Relaxed structures from a DFT study of the reaction Si-CH3 + NH3 → Si-NH2 + CH4 of one molecule with one Si-CH3 bond in organosilicate glass (SiCOH) with two methyl groups to three Si (modelled as Si27C18O45H54)

They can include metastable forms, forms that only their symmetry keeps from distorting, and reference structures, such as a clean host or a free molecule. Many lattices were held, and may come from another functional. Learned potentials proposed many of the starting structures, and made any amorphous part.

A cell of the film after the reaction, with the volatile product taken out (17 C, 53 H, 1 N, 45 O and 27 Si atoms), relaxed in r2SCAN+rVV10:
143
Lattice="12.579 0.0609 0.2249 0.062 11.8359 0.0011 0.2299 -0.0009 12.4264" pbc="T T T"
O 1.022 9.867 0.035
H 3.143 3.964 0.204
Si 2.472 9.152 0.202
O 8.304 11 0.275
H 11.715 3.213 0.411
H 7.435 8.023 0.384
O 11.896 0.145 0.516
C 6.586 8.708 0.47
Si 4.462 11.571 0.502
H 9.196 5.759 0.684
O 3.559 10.25 0.69
H 1.522 4.126 0.91
Si 2.251 1.798 0.978
C 2.486 3.615 1.005
O 3.67 1.026 1.149
H 1.78 6.97 1.14
H 5.835 8.247 1.121
C 10.986 9.329 1.128
Si 12.367 10.529 1.132
H 6.074 5.944 1.154
Si 7.128 10.321 1.176
H 10.813 6.112 1.316
O 5.874 11.361 1.255
H 5.62 4.245 1.383
C 9.875 5.591 1.526
C 2.398 7.814 1.466
H 10.067 9.783 1.501
H 10.087 4.518 1.579
H 3.399 7.433 1.692
C 5.523 5.254 1.8
H 4.467 5.529 1.763
H 11.232 8.466 1.755
H 2.925 3.905 1.963
O 1.245 1.405 2.185
H 1.979 8.202 2.401
O 0.309 10.769 2.435
H 9.05 1.609 2.573
O 7.74 10.138 2.67
O 8.622 7.677 3.017
Si 9.115 6.135 3.11
Si 0.499 0.36 3.159
O 7.83 5.178 3.439
Si 6.199 5.277 3.507
C 8.877 1.54 3.654
H 8.467 0.546 3.848
O 11.671 1.061 3.837
H 2.941 5.133 3.793
Si 8.318 9.097 3.77
H 8.122 2.287 3.917
H 10.649 9.894 3.862
H 1.244 5.4 4.247
O 10.179 5.997 4.346
O 5.8 6.647 4.308
O 5.621 4.02 4.356
O 1.436 0.098 4.455
Si 10.453 1.867 4.533
O 10.808 3.461 4.483
C 2.265 5.318 4.632
C 9.84 9.727 4.579
O 7.149 8.843 4.887
H 2.551 6.282 5.067
H 9.669 10.656 5.128
H 5.165 1.166 5.249
O 2.014 2.534 5.256
H 10.181 8.973 5.298
Si 10.445 4.77 5.369
Si 6.486 7.505 5.504
H 6.836 1.54 5.707
Si 1.663 1.036 5.752
Si 5.451 3.514 5.905
Si 2.415 3.988 5.892
C 5.786 1.716 5.964
O 10.39 1.458 6.119
O 7.658 6.638 6.217
H 12.252 9.101 6.242
O 9.124 4.468 6.265
O 11.695 5.133 6.332
H 0.712 7.648 6.342
O 3.949 3.898 6.437
H 7.465 10.899 6.443
O 0.32 1.004 6.638
O 5.363 7.864 6.595
O 2.859 0.468 6.668
O 6.519 4.323 6.838
H 5.616 1.295 6.957
Si 7.866 5.213 6.989
C 12.529 8.364 7.004
O 1.39 4.25 7.145
H 11.652 7.747 7.22
O 4.194 10.107 7.193
Si 11.443 1.543 7.348
H 8.815 10.12 7.282
C 8.075 10.923 7.352
H 8.613 11.874 7.383
Si 12.375 4.468 7.671
Si 3.04 11.099 7.739
Si 4.91 8.8 7.822
O 1.651 10.304 7.821
O 11.597 3.053 7.916
Si 0.581 9.174 8.264
O 10.897 0.547 8.493
O 3.877 7.967 8.729
O 6.171 9.289 8.713
H 4.295 2.755 8.817
C 8.234 5.505 8.767
Si 7.021 10.686 8.828
H 9.074 6.2 8.869
O 5.952 0.127 8.981
N 12.204 5.366 9.088
H 12.723 6.223 9.248
O 11.937 10 9.243
O 3.42 11.664 9.203
H 8.491 4.57 9.277
H 7.371 5.948 9.274
O 1.288 8.12 9.298
H 2.606 5.279 9.393
H 11.327 5.359 9.592
Si 11.505 11.478 9.727
C 4.429 2.389 9.841
Si 4.654 0.567 9.863
Si 2.76 7.685 9.874
H 8.373 1.857 10.043
O 7.889 10.567 10.195
H 5.284 2.916 10.278
C 2.762 5.895 10.285
O 12.707 0.414 10.391
H 3.529 2.658 10.403
H 3.73 5.619 10.719
O 10.323 11.325 10.807
H 1.98 5.641 11.008
C 8.213 1.463 11.053
H 12.443 3.464 11.149
O 3.137 8.588 11.169
Si 8.757 11.523 11.184
H 7.155 1.587 11.306
O 4.956 11.827 11.359
H 10.905 2.672 11.51
Si 0.227 1.083 11.621
H 8.792 2.068 11.758
C 11.945 2.769 11.836
H 6.377 8.835 11.901
O 1.804 1.295 11.997
H 11.024 8.979 12.535

A cell of the film after the reaction, with the volatile product taken out (17 C, 53 H, 1 N, 45 O and 27 Si atoms), relaxed in r2SCAN+rVV10:
143
Lattice="12.579 0.0609 0.2249 0.062 11.8359 0.0011 0.2299 -0.0009 12.4264" pbc="T T T"
O 1.027 9.864 0.053
H 3.124 3.971 0.208
Si 2.486 9.164 0.207
O 8.318 10.986 0.29
H 11.728 3.216 0.376
H 7.441 8.011 0.402
O 11.906 0.144 0.54
C 6.594 8.7 0.48
Si 4.485 11.58 0.51
H 9.218 5.726 0.691
O 3.563 10.272 0.694
H 1.495 4.104 0.899
Si 2.268 1.793 0.986
C 2.468 3.614 1.007
O 3.703 1.046 1.146
H 1.814 6.975 1.143
H 5.834 8.243 1.122
H 6.072 5.937 1.165
C 10.994 9.326 1.151
Si 7.14 10.31 1.192
Si 12.376 10.525 1.154
H 10.831 6.087 1.33
O 5.889 11.354 1.273
H 5.628 4.234 1.39
C 9.892 5.565 1.539
C 2.435 7.818 1.464
H 10.074 9.779 1.521
H 10.106 4.493 1.601
H 3.441 7.439 1.67
C 5.527 5.241 1.81
H 4.47 5.51 1.779
H 11.242 8.464 1.78
H 2.892 3.921 1.966
O 1.281 1.385 2.203
H 2.031 8.2 2.409
O 0.321 10.762 2.456
H 9.078 1.602 2.585
O 7.749 10.124 2.687
O 8.632 7.662 3.014
Si 9.125 6.12 3.116
Si 0.523 0.351 3.179
O 7.839 5.165 3.447
Si 6.208 5.261 3.516
C 8.905 1.526 3.665
H 2.971 5.121 3.801
Si 8.333 9.077 3.779
H 8.503 0.528 3.855
O 11.7 1.064 3.856
H 8.143 2.266 3.931
H 10.664 9.877 3.872
H 1.273 5.395 4.249
O 5.807 6.628 4.322
O 5.635 4 4.361
O 10.185 5.992 4.356
O 1.456 0.086 4.478
Si 10.475 1.863 4.549
O 10.823 3.458 4.494
C 2.292 5.31 4.638
C 9.856 9.705 4.588
O 7.171 8.816 4.901
H 2.58 6.274 5.071
H 9.682 10.632 5.141
H 5.15 1.144 5.235
O 2.012 2.531 5.27
H 10.198 8.95 5.304
Si 10.46 4.767 5.38
Si 6.493 7.485 5.518
H 6.828 1.499 5.677
Si 1.675 1.032 5.771
C 5.783 1.681 5.947
Si 5.463 3.483 5.906
Si 2.432 3.982 5.901
O 10.41 1.456 6.136
O 7.648 6.61 6.245
H 12.312 9.114 6.221
O 9.145 4.462 6.282
O 11.714 5.136 6.335
H 0.783 7.672 6.328
O 3.966 3.878 6.444
H 7.502 10.883 6.456
O 5.364 7.863 6.598
O 2.877 0.479 6.689
O 0.333 0.992 6.661
O 6.541 4.273 6.843
H 5.62 1.253 6.938
Si 7.874 5.183 7.006
C 12.584 8.374 6.981
O 1.411 4.26 7.154
H 11.712 7.744 7.176
O 4.207 10.112 7.205
H 8.846 10.102 7.303
Si 11.46 1.545 7.367
C 8.106 10.906 7.369
H 8.645 11.857 7.402
Si 12.395 4.476 7.676
Si 4.919 8.799 7.829
O 1.671 10.319 7.849
Si 3.061 11.109 7.759
O 11.621 3.059 7.922
Si 0.6 9.178 8.259
O 10.91 0.565 8.523
O 3.885 7.968 8.736
O 6.185 9.281 8.716
H 4.339 2.762 8.831
C 8.232 5.461 8.788
Si 7.042 10.673 8.838
H 9.042 6.191 8.902
O 5.981 0.121 8.985
N 12.22 5.378 9.09
H 12.742 6.234 9.249
O 11.934 9.993 9.216
O 3.449 11.674 9.22
H 8.53 4.53 9.281
H 7.352 5.857 9.305
O 1.295 8.124 9.302
H 2.614 5.287 9.422
H 11.335 5.383 9.581
Si 11.517 11.464 9.735
Si 4.69 0.57 9.873
C 4.474 2.393 9.854
Si 2.768 7.697 9.882
H 8.382 1.833 10.05
O 7.901 10.549 10.211
H 5.332 2.916 10.29
C 2.769 5.91 10.309
O 12.73 0.37 10.412
H 3.576 2.665 10.419
H 3.736 5.639 10.747
O 10.339 11.3 10.818
H 1.986 5.662 11.033
C 8.235 1.445 11.063
H 12.476 3.431 11.117
O 3.145 8.613 11.168
Si 8.774 11.504 11.197
H 7.182 1.574 11.332
O 4.997 11.829 11.368
H 10.933 2.651 11.473
Si 0.245 1.061 11.63
H 8.826 2.051 11.758
C 11.969 2.751 11.81
H 6.398 8.831 11.906
O 1.821 1.274 12.012
H 11.034 8.972 12.558

A cell of the film after the gas was taken out (18 C, 54 H, 45 O and 27 Si atoms), relaxed in r2SCAN+rVV10:
144
Lattice="12.579 0.0609 0.2249 0.062 11.8359 0.0011 0.2299 -0.0009 12.4264" pbc="T T T"
C 6.624 8.893 0.215
O 8.106 11.34 0.241
O 12.343 11.736 0.231
H 10.346 2.212 0.26
C 11.371 2.596 0.265
O 0.944 9.322 0.335
Si 2.559 9.161 0.375
Si 4.321 11.779 0.413
H 2.905 4.327 0.47
O 3.202 10.635 0.59
H 9.044 5.846 0.679
H 5.909 8.299 0.792
O 3.669 1.337 0.988
Si 2.203 2.039 0.975
C 10.773 9.507 1.036
H 6.084 6.117 1.121
Si 12.374 10.384 1.112
Si 7 10.478 1.077
O 5.659 11.396 1.228
H 11.638 2.823 1.303
C 2.371 3.834 1.288
H 5.6 4.422 1.303
H 10.664 6.214 1.294
H 9.949 10.169 1.309
H 1.389 4.307 1.395
C 9.734 5.68 1.513
H 9.961 4.61 1.555
H 4.436 5.716 1.624
C 5.483 5.428 1.724
H 2.585 7.072 1.671
H 10.763 8.637 1.699
C 2.995 8.079 1.797
H 4.07 7.997 1.975
O 1.242 1.368 2.091
H 2.93 3.994 2.213
O 0.176 10.8 2.413
H 9.008 1.954 2.479
O 7.593 10.213 2.566
H 2.547 8.506 2.703
O 8.501 7.765 2.992
Si 0.434 0.397 3.087
Si 8.989 6.221 3.104
C 8.848 1.723 3.538
O 7.699 5.279 3.456
Si 6.068 5.415 3.464
H 8.47 0.698 3.593
O 11.637 1.207 3.711
Si 8.185 9.208 3.695
H 10.489 10.086 3.736
H 8.072 2.402 3.906
H 2.822 5.429 3.883
H 1.064 5.365 4.14
O 5.427 4.154 4.261
O 10.064 6.071 4.33
O 5.667 6.774 4.289
O 1.347 0.139 4.399
Si 10.415 1.965 4.459
O 10.784 3.556 4.55
C 9.707 9.879 4.471
C 2.035 5.42 4.641
O 7.033 8.962 4.835
H 9.517 10.793 5.038
H 5.002 1.288 5.122
O 1.929 2.589 5.157
H 2.088 6.377 5.172
H 10.097 9.128 5.169
Si 10.335 4.875 5.388
H 6.683 1.658 5.541
Si 6.38 7.626 5.475
Si 1.584 1.097 5.68
C 5.64 1.827 5.829
Si 5.295 3.624 5.807
Si 2.263 4.042 5.838
O 10.323 1.422 6.002
O 8.994 4.55 6.245
O 7.558 6.74 6.154
O 3.802 3.996 6.374
O 11.536 5.302 6.396
H 7.37 11.044 6.362
O 2.783 0.542 6.601
O 0.249 1.077 6.575
O 5.301 7.984 6.615
O 6.375 4.427 6.728
H 5.495 1.388 6.819
Si 7.721 5.309 6.929
H 12.676 7.916 6.925
H 11.646 9.351 6.862
O 1.233 4.22 7.099
H 8.414 0.279 7.243
O 4.094 10.193 7.209
H 8.772 10.374 7.21
Si 11.348 1.561 7.251
C 7.989 11.137 7.26
C 12.085 8.605 7.535
Si 12.227 4.502 7.654
Si 2.94 11.205 7.711
O 11.423 3.084 7.786
Si 4.875 8.931 7.848
O 1.536 10.43 7.794
H 11.265 8.038 7.986
O 10.829 0.558 8.404
Si 0.513 9.433 8.564
C 8.006 5.6 8.723
O 6.163 9.474 8.669
H 4.144 2.902 8.766
O 3.916 8.11 8.845
Si 6.964 10.901 8.753
O 5.842 0.302 8.88
H 8.812 6.326 8.871
H 8.273 4.675 9.245
H 7.103 6.009 9.19
O 3.312 11.807 9.166
C 12.049 5.384 9.251
H 2.476 5.468 9.349
H 12.557 6.351 9.268
H 10.992 5.537 9.492
O 1.364 8.422 9.512
O 12.103 10.396 9.717
Si 4.559 0.722 9.794
C 4.314 2.54 9.786
Si 11.431 11.858 9.84
H 8.009 2.083 9.909
H 12.486 4.763 10.041
Si 2.803 7.826 9.995
O 7.848 10.855 10.117
H 5.178 3.076 10.193
C 2.705 6.011 10.271
O 12.442 1.12 10.383
H 3.429 2.798 10.376
H 3.671 5.646 10.639
O 10.199 11.754 10.871
C 7.99 1.775 10.96
H 1.942 5.76 11.016
Si 8.604 11.859 11.15
O 4.851 0.122 11.275
H 6.97 1.905 11.334
O 3.274 8.571 11.365
H 8.64 2.453 11.522
H 6.43 9.068 11.647
O 1.718 1.756 11.949
Si 12.747 1.342 11.971
H 11.615 3.531 12.122
H 10.828 9.162 12.437
H 7.767 8.299 12.52
